Relaxed point defects in SrCaMgP2 (Cmc21)

Each is one defect in a periodic cell, named by the atoms that it adds and removes. Nearby atoms may have rearranged, and its site needn't be the most stable one. Unless it was free, the lattice is the bulk crystal's, which may come from another functional.

One interstitial H atom (Ca10HMg10P20Sr10, charge +1), loosely relaxed in r2SCAN+rVV10:
51
Lattice="8.5269 0 -6.9672 2.1317 -8.2881 6.9672 -2.1317 -8.2881 -6.9672" pbc="T T T"
Ca 6.403 -7.776 -11.698
Sr 6.395 -11.605 -10.425
P 4.265 -9.235 -10.271
P 6.405 -5.474 -9.985
Mg 4.268 -6.713 -9.342
Ca 2.133 -8.803 -8.228
Ca 6.376 -8.809 -8.224
Sr 4.247 -13.259 -6.909
Sr 8.539 -13.268 -6.917
Sr 2.15 -4.976 -6.944
Sr 6.399 -4.971 -6.908
P 4.256 -7.351 -6.785
P 0.016 -7.339 -6.775
P 8.527 -7.385 -6.707
P 8.524 -2.779 -6.559
P 2.119 -11.085 -6.515
P 6.38 -11.099 -6.519
Mg 0.002 -9.867 -5.851
Mg 4.247 -9.882 -5.862
Mg 8.528 -9.918 -5.949
Mg 6.407 -1.575 -5.867
Ca 6.312 -7.775 -4.766
Ca 2.127 -7.785 -4.737
Sr 6.333 -11.649 -3.461
Sr 0.077 -3.371 -3.46
Sr 2.123 -11.61 -3.431
P 8.526 -9.179 -3.364
Sr 4.275 -3.325 -3.447
P -0.008 -9.231 -3.282
P 4.266 -9.238 -3.295
P 4.269 -13.797 -3.053
P 2.133 -5.517 -3.005
P 6.397 -5.515 -3.038
Mg 2.151 -14.989 -2.372
Mg 4.255 -6.702 -2.366
H 8.53 -10.153 -2.287
Mg -0.008 -6.722 -2.347
Mg 8.53 -6.64 -2.323
Ca 2.141 -8.794 -1.261
Ca 6.343 -8.747 -1.246
Sr 2.129 -4.963 0.059
P 8.535 -7.36 0.168
P 4.269 -7.346 0.189
P 2.145 -11.095 0.441
P 6.41 -11.068 0.408
Mg 4.279 -9.883 1.097
Ca 2.216 -7.772 2.204
Ca 6.407 -7.798 2.223
P 4.261 -9.242 3.664
P 2.14 -5.514 3.931
Ca 2.203 -8.745 5.728

One interstitial H atom (Ca10HMg10P20Sr10, atomic moments summing to 0.3 μB), loosely relaxed in r2SCAN+rVV10:
51
Lattice="8.5269 0 -6.9672 2.1317 -8.2881 6.9672 -2.1317 -8.2881 -6.9672" pbc="T T T"
Ca 6.399 -7.803 -11.719
Sr 6.404 -11.604 -10.424
P 4.265 -9.239 -10.284
P 6.398 -5.504 -10.027
Mg 4.263 -6.714 -9.35
Ca 2.138 -8.804 -8.228
Ca 6.384 -8.796 -8.228
Sr 6.404 -4.955 -6.964
Sr 4.259 -13.264 -6.91
Sr 8.537 -13.27 -6.913
Sr 2.137 -4.98 -6.927
P 0.01 -7.355 -6.782
P 8.521 -7.363 -6.764
P 4.266 -7.347 -6.784
P 2.138 -11.089 -6.521
P 6.392 -11.096 -6.513
P 8.544 -2.79 -6.529
Mg 4.265 -9.879 -5.857
Mg 8.524 -9.886 -5.934
Mg 6.398 -1.592 -5.898
Mg 0.014 -9.883 -5.848
Ca 6.374 -7.771 -4.753
Ca 2.137 -7.789 -4.741
Sr 2.121 -11.599 -3.435
Sr 6.398 -11.602 -3.401
P 8.523 -9.136 -3.381
Sr 0.007 -3.323 -3.403
Sr 4.272 -3.323 -3.448
P -0.011 -9.233 -3.287
P 4.261 -9.236 -3.297
P 4.273 -13.783 -3.052
P 2.138 -5.509 -3.02
P 6.394 -5.497 -3.027
Mg 2.147 -14.994 -2.378
Mg -0.006 -6.713 -2.373
Mg 4.264 -6.705 -2.368
Mg 8.529 -6.654 -2.353
H 8.518 -10.154 -2.203
Ca 2.135 -8.78 -1.264
Ca 6.374 -8.795 -1.261
Sr 2.125 -4.979 0.063
P 4.274 -7.357 0.19
P 8.533 -7.363 0.161
P 6.377 -11.086 0.439
P 2.127 -11.088 0.451
Mg 4.261 -9.886 1.113
Ca 2.161 -7.786 2.222
Ca 6.401 -7.803 2.222
P 4.271 -9.243 3.674
P 2.145 -5.506 3.936
Ca 2.164 -8.788 5.71

One interstitial H atom (Ca20HMg20P40Sr20, charge -1), relaxed in r2SCAN+rVV10:
101
Lattice="0 0 -13.9344 10.6586 8.2881 -6.9672 10.6586 -8.2881 -6.9672" pbc="T T T"
P 19.191 -0.975 -24.197
P 17.057 2.757 -23.939
Mg 14.925 1.556 -23.28
Mg 19.187 1.557 -23.279
Ca 12.781 -0.522 -22.182
Ca 17.057 -0.512 -22.162
Sr 10.641 -4.981 -20.876
Sr 12.759 3.283 -20.884
P 10.642 0.903 -20.748
P 14.92 0.918 -20.718
P 19.189 0.918 -20.715
P 12.785 -2.81 -20.471
P 17.055 -2.805 -20.459
P 10.644 5.464 -20.457
Mg 10.657 -1.602 -19.794
Mg 14.918 -1.602 -19.806
Mg 19.193 -1.602 -19.805
Ca 10.672 -7.822 -18.69
Ca 8.529 0.477 -18.7
Ca 12.794 0.478 -18.696
Ca 17.056 0.458 -18.661
Sr 12.789 -3.354 -17.392
Sr 6.398 4.948 -17.377
Sr 10.687 4.947 -17.382
Sr 8.54 -3.32 -17.268
P 10.676 -0.944 -17.252
P 14.911 -0.989 -17.238
P 19.203 -0.991 -17.236
P 6.399 -0.933 -17.237
P 10.675 -5.547 -16.976
P 8.54 2.771 -16.985
P 12.813 2.772 -17
P 17.056 2.608 -16.824
Mg 14.892 1.521 -16.285
Mg 19.219 1.52 -16.285
Mg 6.398 1.579 -16.324
Mg 10.683 1.569 -16.331
Ca 4.269 -0.457 -15.224
Ca 8.527 -0.457 -15.224
Ca 12.787 -0.544 -15.202
Ca 17.056 -0.482 -15.203
Ca 10.673 7.766 -15.214
Sr 10.692 -5.005 -13.914
Sr 4.263 3.297 -13.892
Sr 8.531 3.298 -13.893
Sr 12.81 3.307 -13.907
Sr 6.395 -4.954 -13.825
P 2.12 0.94 -13.765
P 6.396 0.93 -13.764
P 10.671 0.94 -13.767
Sr 17.055 3.286 -13.836
P 4.172 -2.798 -13.716
P 8.619 -2.8 -13.716
P 14.9 0.902 -13.73
P 19.207 0.901 -13.73
P 12.806 -2.821 -13.489
P 17.055 -2.81 -13.498
P 10.666 5.479 -13.503
Mg 2.132 -1.603 -12.883
Mg 10.66 -1.603 -12.883
Mg 6.397 -1.799 -12.828
Mg 14.926 -1.609 -12.831
Mg 19.185 -1.609 -12.831
H 6.397 -3.515 -11.875
Ca 10.659 -7.81 -11.729
Ca 4.293 0.461 -11.745
Ca 8.501 0.461 -11.746
Ca 12.779 0.464 -11.723
Ca 17.056 0.462 -11.706
Sr 4.407 -3.425 -10.612
Sr 8.388 -3.428 -10.612
Sr 12.768 -3.341 -10.414
Sr 6.398 4.949 -10.405
Sr 10.666 4.934 -10.425
P 2.159 -0.994 -10.303
P 10.636 -0.992 -10.305
P 14.923 -0.975 -10.263
P 6.399 -0.934 -10.289
Sr 14.917 4.968 -10.301
P 10.641 -5.516 -10.033
P 12.781 2.741 -10.011
P 4.272 2.768 -10.035
P 8.525 2.769 -10.037
Mg 2.162 1.528 -9.376
Mg 6.398 1.543 -9.362
Mg 10.633 1.529 -9.377
Ca 4.278 -0.603 -8.254
Ca 8.519 -0.604 -8.255
Ca 10.667 7.744 -8.233
Sr 4.273 3.287 -6.944
Sr 8.52 3.287 -6.946
P 2.149 0.903 -6.812
P 6.395 0.907 -6.802
P 8.522 -2.819 -6.451
P 4.269 -2.819 -6.45
Mg 2.137 -1.602 -5.858
Mg 6.397 -1.606 -5.831
Ca 4.266 0.476 -4.765
P 2.119 -0.944 -3.316
P 4.256 2.769 -3.049
Mg 2.111 1.569 -2.396

One interstitial Ag atom (AgCa10Mg10P20Sr10, charge -1), loosely relaxed in r2SCAN+rVV10:
51
Lattice="8.5269 0 -6.9672 2.1317 -8.2881 6.9672 -2.1317 -8.2881 -6.9672" pbc="T T T"
Ca 6.356 -7.669 -11.654
Sr 6.372 -11.52 -10.342
P 4.231 -9.145 -10.232
P 6.366 -5.418 -9.87
Mg 4.226 -6.626 -9.245
Ca 2.077 -8.719 -8.192
Ca 6.363 -8.708 -8.195
Sr 4.222 -13.214 -6.95
Sr 8.491 -13.212 -6.965
Sr 2.104 -4.914 -6.853
P -0.048 -7.299 -6.723
P 4.211 -7.319 -6.717
P 8.502 -7.324 -6.732
Sr 6.355 -5.036 -6.598
P 2.096 -11.038 -6.524
P 6.352 -11.035 -6.522
P 8.524 -2.777 -6.401
Mg 4.206 -9.835 -5.859
Mg 8.507 -9.837 -5.889
Mg -0.031 -9.846 -5.779
Mg 6.375 -1.527 -5.805
Ca 6.369 -7.845 -4.708
Ca 2.085 -7.739 -4.696
Sr 6.297 -11.604 -3.486
Sr 0.062 -3.309 -3.509
Sr 2.08 -11.554 -3.417
P 8.501 -9.137 -3.367
P 4.216 -9.219 -3.273
Sr 4.216 -3.256 -3.348
P -0.052 -9.157 -3.237
P 6.366 -5.463 -3.072
P 4.212 -13.752 -2.966
P 2.129 -5.498 -2.94
Mg 8.492 -6.67 -2.388
Mg 2.079 -14.952 -2.332
Mg 4.256 -6.685 -2.347
Mg -0.041 -6.624 -2.279
Ag 8.509 -10.972 -1.402
Ca 6.363 -8.809 -1.212
Ca 2.097 -8.714 -1.246
Sr 2.083 -4.926 0.148
P 4.259 -7.317 0.221
P 8.488 -7.271 0.199
P 2.076 -11.041 0.4
P 6.323 -11.064 0.587
Mg 4.218 -9.858 1.165
Ca 2.107 -7.755 2.252
Ca 6.369 -7.729 2.258
P 4.224 -9.18 3.717
P 2.102 -5.457 3.937
Ca 2.111 -8.78 5.752

One interstitial Ag atom (AgCa10Mg10P20Sr10, atomic moments summing to 0.3 μB), relaxed in r2SCAN+rVV10:
51
Lattice="8.5269 0 -6.9672 2.1317 -8.2881 6.9672 -2.1317 -8.2881 -6.9672" pbc="T T T"
Ca 6.389 -7.798 -11.696
P 4.23 -9.188 -10.215
Sr 6.399 -11.41 -9.985
P 6.373 -5.488 -10.041
Mg 4.207 -6.678 -9.373
Ca 2.093 -8.781 -8.205
Ca 6.378 -8.605 -8.191
Sr 6.282 -4.899 -7.04
Sr 4.257 -13.279 -6.869
Sr 8.527 -13.298 -6.909
P -0.039 -7.373 -6.775
P 4.234 -7.286 -6.774
P 8.534 -7.279 -6.78
P 6.388 -11.031 -6.603
P 2.143 -11.047 -6.48
P 8.521 -2.91 -6.296
Mg 8.523 -9.856 -5.893
Mg 4.265 -9.832 -5.881
Mg -0.005 -9.912 -5.751
Mg 6.393 -1.622 -5.766
Ag 8.533 -5.463 -4.915
Ca 2.124 -7.778 -4.75
Ca 6.383 -7.775 -4.728
Sr 6.371 -11.587 -3.506
Sr 2.118 -11.573 -3.369
Sr 4.281 -3.303 -3.421
P 8.535 -9.267 -3.306
P 4.269 -9.204 -3.308
P 0.006 -9.156 -3.225
P 4.231 -13.769 -3.071
P 2.15 -5.474 -3.089
P 6.467 -5.468 -3.024
Mg 2.088 -14.991 -2.371
Mg 4.292 -6.688 -2.402
Mg 0.014 -6.637 -2.408
Mg 8.555 -6.766 -2.322
Ca 2.143 -8.723 -1.266
Ca 6.404 -8.825 -1.25
Sr 2.266 -4.919 -0.065
Sr 4.219 -13.255 0.02
P 8.545 -7.399 0.204
P 4.29 -7.338 0.18
P 2.111 -11.052 0.382
P 6.367 -11.063 0.488
Mg 4.243 -9.865 1.102
Ca 2.151 -7.784 2.225
Ca 6.375 -7.811 2.234
Sr 2.121 -11.622 3.404
P 4.226 -9.245 3.686
P 2.086 -5.455 3.91
Ca 2.129 -8.935 5.763

One interstitial Ag atom (AgCa20Mg20P40Sr20, charge +1), relaxed in r2SCAN+rVV10:
101
Lattice="0 0 -13.9344 10.6586 8.2881 -6.9672 10.6586 -8.2881 -6.9672" pbc="T T T"
P 19.188 -0.929 -24.137
P 17.049 2.795 -23.996
Mg 14.916 1.578 -23.298
Mg 19.187 1.61 -23.296
Ca 12.797 -0.479 -22.139
Ca 17.038 -0.489 -22.146
Sr 16.937 3.367 -20.983
Sr 10.667 -5 -20.791
Sr 12.787 3.337 -20.831
P 10.674 0.977 -20.668
P 14.92 0.956 -20.71
P 19.184 0.991 -20.693
P 12.786 -2.795 -20.467
P 17.055 -2.779 -20.443
P 10.661 5.504 -20.386
Mg 10.661 -1.565 -19.811
Mg 14.911 -1.584 -19.794
Mg 19.187 -1.589 -19.765
Ca 10.66 -7.821 -18.664
Ca 12.787 0.509 -18.65
Ca 17.022 0.469 -18.668
Ca 8.528 0.51 -18.632
Sr 8.53 -3.332 -17.476
Sr 12.802 -3.308 -17.4
Sr 6.392 4.958 -17.312
Sr 10.667 4.958 -17.31
Sr 14.916 4.971 -17.315
P 6.412 -0.973 -17.216
P 10.646 -0.971 -17.216
P 19.189 -0.962 -17.211
P 14.92 -0.948 -17.221
P 10.668 -5.493 -17.028
P 17.121 2.798 -16.973
P 8.529 2.793 -16.94
P 12.794 2.768 -16.918
Mg 6.419 1.548 -16.269
Mg 10.638 1.548 -16.269
Mg 14.937 1.562 -16.305
Mg 19.189 1.52 -16.232
Ca 4.275 -0.516 -15.167
Ca 12.782 -0.516 -15.167
Ca 17.052 -0.541 -15.166
Ca 10.679 7.8 -15.178
Ca 8.529 -0.633 -15.124
Sr 10.778 -4.922 -14.012
Sr 14.928 -4.95 -13.864
Sr 4.269 3.302 -13.854
Sr 8.527 3.301 -13.872
Sr 12.788 3.303 -13.855
Sr 17.049 3.288 -13.823
P 2.123 0.939 -13.741
P 6.418 0.89 -13.716
P 10.635 0.891 -13.716
P 14.931 0.939 -13.74
P 19.187 0.918 -13.709
P 10.658 5.51 -13.477
P 4.256 -2.769 -13.422
P 12.799 -2.769 -13.422
P 17.054 -2.784 -13.422
P 8.527 -2.939 -13.265
Mg 2.131 -1.574 -12.787
Mg 14.926 -1.573 -12.79
Mg 19.187 -1.588 -12.774
Mg 6.409 -1.625 -12.714
Mg 10.647 -1.624 -12.715
Ag 8.525 -5.484 -11.88
Ca 10.692 -7.818 -11.701
Ca 4.272 0.491 -11.692
Ca 8.529 0.518 -11.661
Ca 12.784 0.492 -11.693
Ca 17.056 0.467 -11.696
Sr 6.402 4.964 -10.4
Sr 10.657 4.962 -10.402
Sr 12.803 -3.317 -10.347
P 2.137 -0.938 -10.237
P 6.388 -0.9 -10.195
P 10.673 -0.899 -10.195
P 14.922 -0.938 -10.238
P 10.597 -5.487 -10.01
Sr 8.53 -3.122 -9.961
P 4.259 2.807 -10.001
P 12.8 2.806 -10
P 8.529 2.786 -9.937
Mg 2.142 1.578 -9.363
Mg 6.37 1.613 -9.312
Mg 10.687 1.612 -9.313
Ca 4.263 -0.48 -8.205
Ca 8.529 -0.328 -8.164
Ca 10.667 7.745 -8.197
Sr 8.528 3.346 -6.859
P 2.134 0.955 -6.775
P 6.38 0.976 -6.733
P 8.528 -2.762 -6.6
P 4.269 -2.794 -6.533
Mg 2.146 -1.584 -5.86
Mg 6.396 -1.566 -5.875
Ca 4.269 0.508 -4.716
Sr 4.256 -3.308 -3.466
P 2.137 -0.948 -3.287
P 4.266 2.768 -2.985
Mg 2.12 1.562 -2.372

One interstitial Li atom (Ca20LiMg20P40Sr20, charge +1), relaxed in r2SCAN+rVV10:
101
Lattice="0 0 -13.9344 10.6586 8.2881 -6.9672 10.6586 -8.2881 -6.9672" pbc="T T T"
P 19.189 -0.922 -24.143
P 17.052 2.795 -23.973
Mg 14.915 1.579 -23.293
Mg 19.189 1.613 -23.268
Ca 12.797 -0.482 -22.142
Ca 17.05 -0.475 -22.144
Sr 16.943 3.36 -20.957
Sr 10.671 -4.993 -20.82
Sr 12.787 3.34 -20.832
P 10.675 0.976 -20.67
P 14.916 0.954 -20.709
P 19.188 1.033 -20.652
P 12.785 -2.798 -20.469
P 17.059 -2.769 -20.446
P 10.661 5.506 -20.39
Mg 10.661 -1.566 -19.813
Mg 14.907 -1.586 -19.799
Mg 19.188 -1.573 -19.773
Ca 10.661 -7.809 -18.658
Ca 17.014 0.45 -18.671
Ca 8.53 0.512 -18.633
Ca 12.788 0.511 -18.65
Sr 8.532 -3.338 -17.482
Sr 12.799 -3.309 -17.396
Sr 6.393 4.964 -17.312
Sr 10.669 4.965 -17.313
Sr 14.919 4.969 -17.323
P 6.415 -0.972 -17.217
P 10.646 -0.971 -17.218
P 19.189 -0.957 -17.214
P 14.92 -0.95 -17.22
P 10.67 -5.494 -17.002
P 17.133 2.791 -17.021
P 8.531 2.797 -16.942
P 12.796 2.77 -16.917
Mg 10.638 1.55 -16.271
Mg 6.422 1.55 -16.271
Mg 14.948 1.571 -16.308
Mg 19.19 1.521 -16.229
Ca 4.275 -0.509 -15.168
Ca 12.786 -0.51 -15.17
Ca 17.053 -0.542 -15.165
Ca 10.67 7.812 -15.179
Ca 8.531 -0.639 -15.122
Sr 10.777 -4.928 -13.987
Sr 14.932 -4.949 -13.865
Sr 4.271 3.302 -13.856
Sr 8.529 3.306 -13.873
Sr 12.788 3.303 -13.855
Sr 17.048 3.292 -13.851
P 2.121 0.943 -13.742
P 6.421 0.893 -13.718
P 10.637 0.893 -13.717
P 14.935 0.943 -13.742
P 19.19 0.927 -13.714
P 10.659 5.52 -13.479
P 4.257 -2.767 -13.427
P 12.802 -2.766 -13.426
P 17.056 -2.782 -13.424
P 8.529 -2.945 -13.251
Mg 2.13 -1.571 -12.787
Mg 14.93 -1.57 -12.79
Mg 19.189 -1.584 -12.772
Mg 6.412 -1.623 -12.719
Mg 10.647 -1.624 -12.719
Li 8.534 -5.432 -11.847
Ca 10.705 -7.842 -11.704
Ca 4.273 0.493 -11.695
Ca 8.531 0.52 -11.664
Ca 12.787 0.493 -11.694
Ca 17.06 0.481 -11.694
Sr 12.803 -3.318 -10.354
Sr 6.406 4.964 -10.404
Sr 10.657 4.963 -10.405
P 2.139 -0.936 -10.236
P 6.391 -0.9 -10.198
P 10.674 -0.9 -10.198
P 14.926 -0.936 -10.238
P 10.588 -5.495 -10.059
Sr 8.531 -3.126 -9.993
P 4.262 2.809 -10.003
P 12.801 2.808 -10.002
P 8.531 2.787 -9.939
Mg 2.147 1.579 -9.357
Mg 6.372 1.613 -9.314
Mg 10.689 1.613 -9.314
Ca 4.267 -0.482 -8.206
Ca 8.531 -0.331 -8.169
Ca 10.67 7.742 -8.199
Sr 8.53 3.347 -6.859
P 2.141 0.953 -6.775
P 6.384 0.975 -6.735
P 8.529 -2.765 -6.61
P 4.274 -2.798 -6.535
Mg 2.154 -1.586 -5.866
Mg 6.399 -1.567 -5.877
Ca 4.273 0.51 -4.718
Sr 4.264 -3.309 -3.462
P 2.143 -0.95 -3.286
P 4.266 2.769 -2.986
Mg 2.112 1.571 -2.376

One interstitial Cu atom (Ca10CuMg10P20Sr10, charge -1), loosely relaxed in r2SCAN+rVV10:
51
Lattice="8.5269 0 -6.9672 2.1317 -8.2881 6.9672 -2.1317 -8.2881 -6.9672" pbc="T T T"
Ca 6.403 -7.816 -11.712
Sr 6.393 -11.615 -10.379
P 4.25 -9.241 -10.263
P 6.401 -5.533 -9.983
Mg 4.263 -6.731 -9.338
Ca 2.128 -8.807 -8.216
Ca 6.403 -8.805 -8.231
Sr 2.119 -4.994 -6.926
Sr 6.394 -4.983 -6.888
P 0.001 -7.369 -6.772
P 4.255 -7.363 -6.774
P 8.534 -7.429 -6.824
P 2.141 -11.104 -6.533
P 6.385 -11.105 -6.534
P 8.521 -2.795 -6.518
Mg 0.007 -9.904 -5.851
Mg 4.262 -9.895 -5.86
Mg 8.518 -9.904 -5.863
Mg 6.398 -1.608 -5.848
Cu 8.568 -5.871 -4.935
Ca 2.135 -7.816 -4.734
Ca 6.368 -7.806 -4.725
Sr 6.396 -11.638 -3.452
Sr 2.121 -11.639 -3.427
Sr -0.01 -3.352 -3.423
Sr 4.274 -3.352 -3.395
P 0.011 -9.259 -3.295
P 4.257 -9.259 -3.29
P 8.52 -9.276 -3.295
P 4.285 -13.807 -3.051
P 2.115 -5.526 -3.052
P 6.37 -5.508 -3.014
Mg 2.145 -14.994 -2.359
Mg 0.004 -6.743 -2.387
Mg 8.52 -6.738 -2.396
Mg 4.247 -6.706 -2.34
Ca 2.121 -8.828 -1.256
Ca 6.391 -8.826 -1.257
Sr 0.004 -13.285 -0.001
Sr 2.167 -4.984 0.05
Sr 6.391 -5.014 0.037
P 4.279 -7.397 0.205
P 8.538 -7.37 0.175
P 2.128 -11.102 0.478
P 6.39 -11.104 0.46
Mg 4.27 -9.908 1.131
Ca 2.16 -7.842 2.226
Ca 6.399 -7.818 2.228
P 4.268 -9.262 3.696
P 2.149 -5.529 3.906
Ca 2.137 -8.807 5.7

One interstitial Cu atom (Ca20CuMg20P40Sr20, charge +1), relaxed in r2SCAN+rVV10:
101
Lattice="0 0 -13.9344 10.6586 8.2881 -6.9672 10.6586 -8.2881 -6.9672" pbc="T T T"
Sr 17.045 -3.315 -24.264
P 19.186 -0.9 -24.112
P 17.053 2.794 -23.9
Mg 14.912 1.588 -23.255
Mg 19.187 1.628 -23.226
Ca 12.786 -0.489 -22.146
Ca 17.032 -0.463 -22.134
Sr 10.643 -4.982 -20.87
Sr 12.783 3.336 -20.817
Sr 16.985 3.352 -20.832
P 14.904 0.938 -20.69
P 10.666 0.958 -20.68
P 19.187 1.025 -20.585
P 12.769 -2.809 -20.47
P 17.048 -2.769 -20.451
P 10.654 5.496 -20.356
Mg 10.652 -1.576 -19.8
Mg 14.886 -1.604 -19.8
Mg 19.187 -1.609 -19.763
Ca 17.006 0.379 -18.678
Ca 12.781 0.499 -18.656
Ca 10.658 -7.778 -18.642
Ca 8.527 0.51 -18.645
Sr 8.531 -3.331 -17.412
Sr 12.779 -3.321 -17.371
Sr 10.67 4.976 -17.291
P 6.407 -0.958 -17.218
P 10.65 -0.955 -17.218
P 14.913 -0.972 -17.217
P 19.189 -1.018 -17.195
P 17.188 2.772 -17.125
P 10.665 -5.497 -16.932
P 8.528 2.796 -16.945
P 12.818 2.776 -16.942
Mg 14.97 1.554 -16.353
Mg 6.4 1.566 -16.287
Mg 10.654 1.566 -16.288
Mg 19.19 1.462 -16.23
Ca 8.528 -0.562 -15.15
Ca 17.05 -0.582 -15.156
Ca 4.261 -0.502 -15.176
Ca 12.795 -0.498 -15.179
Ca 10.684 7.829 -15.169
Sr 14.929 -4.953 -13.851
Sr 10.73 -4.936 -13.865
Sr 4.249 3.304 -13.878
Sr 8.527 3.307 -13.881
Sr 12.806 3.304 -13.88
P 2.095 0.951 -13.764
P 14.956 0.953 -13.764
P 6.398 0.931 -13.728
P 10.655 0.932 -13.728
P 19.188 0.921 -13.718
P 10.666 5.519 -13.488
P 4.251 -2.761 -13.436
P 8.527 -2.844 -13.353
P 12.804 -2.758 -13.439
P 17.058 -2.792 -13.396
Mg 2.123 -1.569 -12.779
Mg 6.399 -1.582 -12.769
Mg 10.656 -1.581 -12.771
Mg 14.933 -1.565 -12.785
Mg 19.186 -1.584 -12.745
Ca 10.711 -7.911 -11.709
Cu 8.533 -5.847 -11.712
Ca 4.26 0.508 -11.695
Ca 8.529 0.519 -11.684
Ca 12.796 0.51 -11.695
Ca 17.057 0.516 -11.678
Sr 4.269 -3.302 -10.376
Sr 12.791 -3.302 -10.378
Sr 6.397 4.933 -10.415
Sr 10.663 4.931 -10.42
P 10.531 -5.514 -10.162
Sr 8.531 -3.16 -10.188
P 2.137 -0.924 -10.235
P 6.387 -0.907 -10.226
P 10.673 -0.906 -10.225
P 14.924 -0.925 -10.237
P 4.259 2.802 -9.985
P 8.53 2.779 -9.952
P 12.8 2.801 -9.983
Mg 2.146 1.588 -9.321
Mg 6.38 1.598 -9.316
Mg 10.678 1.597 -9.314
Ca 4.274 -0.487 -8.21
Ca 8.528 -0.396 -8.188
Ca 10.67 7.697 -8.189
Sr 6.413 -4.984 -6.938
Sr 8.529 3.337 -6.868
P 2.149 0.939 -6.756
P 6.389 0.959 -6.746
P 8.527 -2.782 -6.578
P 4.287 -2.811 -6.539
Mg 2.171 -1.604 -5.868
Mg 6.402 -1.576 -5.865
Ca 4.276 0.5 -4.723
Sr 4.279 -3.323 -3.441
P 2.147 -0.974 -3.284
P 4.239 2.775 -3.008
Mg 2.086 1.554 -2.418

One interstitial N atom (Ca10Mg10NP20Sr10, charge -3), loosely relaxed in r2SCAN+rVV10:
51
Lattice="8.5269 0 -6.9672 2.1317 -8.2881 6.9672 -2.1317 -8.2881 -6.9672" pbc="T T T"
Ca 6.364 -7.892 -11.717
P 4.28 -9.212 -10.234
P 6.394 -5.446 -10.22
Mg 4.29 -6.696 -9.385
Ca 2.166 -8.923 -8.251
Ca 6.383 -8.922 -8.213
Sr 6.381 -4.877 -7.092
P 0.062 -7.324 -6.793
P 4.265 -7.325 -6.812
P 8.502 -7.305 -6.803
Sr 8.506 -13.243 -6.71
Sr 4.287 -13.253 -6.575
P 6.394 -11.068 -6.353
P 2.188 -11.034 -6.353
Mg 0.019 -9.858 -5.89
Mg 8.471 -9.789 -5.752
Mg 6.411 -2.012 -5.842
Mg 4.329 -9.782 -5.746
N 6.398 -3.915 -5.02
Ca 2.128 -7.785 -4.755
Ca 6.395 -7.361 -4.673
Sr 8.275 -3.559 -3.717
Sr 4.522 -3.531 -3.733
Sr 2.081 -11.554 -3.338
P -0.026 -9.219 -3.302
P 4.223 -9.119 -3.264
P 8.523 -9.106 -3.266
Sr 0.058 -3.219 -3.303
Sr 6.378 -11.443 -3.209
P 4.282 -13.752 -3.106
P 2.111 -5.498 -3.068
P 0.025 -13.777 -2.923
Mg 2.189 -14.995 -2.396
Mg -0.06 -6.687 -2.432
P 6.377 -5.686 -2.427
Mg 4.168 -6.701 -2.247
Mg 8.59 -6.661 -2.167
Ca 2.066 -8.751 -1.219
Ca 6.39 -8.533 -1.237
Sr 4.248 -13.239 0.016
Sr 2.187 -4.91 -0.036
P 6.2 -10.966 0.063
P 0.2 -2.733 0.072
P 8.59 -7.378 0.307
P 4.167 -7.305 0.29
P 2.065 -11.044 0.491
Mg 4.221 -9.83 1.06
Ca 6.461 -7.906 2.234
Ca 2.108 -7.712 2.267
P 4.29 -9.195 3.63
Ca 2.169 -8.665 5.708

One interstitial N atom (Ca10Mg10NP20Sr10, charge -1), loosely relaxed in r2SCAN+rVV10:
51
Lattice="8.5269 0 -6.9672 2.1317 -8.2881 6.9672 -2.1317 -8.2881 -6.9672" pbc="T T T"
Ca 6.393 -7.88 -11.723
P 4.195 -9.221 -10.196
P 6.392 -5.517 -9.99
Mg 4.268 -6.729 -9.317
Ca 6.397 -8.867 -8.207
Ca 2.104 -8.761 -8.186
Sr 4.271 -13.191 -6.996
Sr 8.523 -13.238 -6.864
Sr 6.321 -5.059 -6.907
P 8.536 -7.38 -6.762
P 0.032 -7.282 -6.759
Sr 2.131 -4.964 -6.845
P 4.265 -7.378 -6.742
P 2.104 -11.051 -6.491
P 6.398 -11.066 -6.407
Mg -0.105 -9.863 -5.882
N 8.45 -1.567 -5.912
Mg 4.253 -9.873 -5.812
Mg 8.545 -9.871 -5.791
Mg 6.402 -1.457 -5.809
Ca 2.104 -7.828 -4.723
Ca 6.405 -7.823 -4.727
Sr 8.519 -3.268 -3.768
Sr 2.121 -11.605 -3.441
Sr 6.402 -11.608 -3.363
Sr 4.25 -3.283 -3.396
P 4.262 -9.234 -3.257
Sr 0.004 -3.296 -3.279
P 0.028 -9.271 -3.248
P 8.523 -9.202 -3.241
P 6.384 -5.468 -3.102
P 4.267 -13.76 -2.958
P 2.134 -5.517 -3.038
Mg -0.014 -6.733 -2.36
Mg 4.269 -6.71 -2.396
Mg 8.515 -6.651 -2.37
Mg 2.113 -14.968 -2.326
Ca 2.141 -8.813 -1.217
Ca 6.408 -8.761 -1.228
Sr 2.224 -5.075 0.052
P 0.076 -3.092 0.144
P 4.291 -7.347 0.197
P 8.447 -7.227 0.191
P 2.153 -11.064 0.54
P 6.443 -11.057 0.48
Mg 4.293 -9.854 1.165
Ca 2.134 -7.802 2.284
Ca 6.378 -7.705 2.259
P 4.261 -9.187 3.704
P 2.126 -5.467 3.94
Ca 2.096 -8.782 5.865
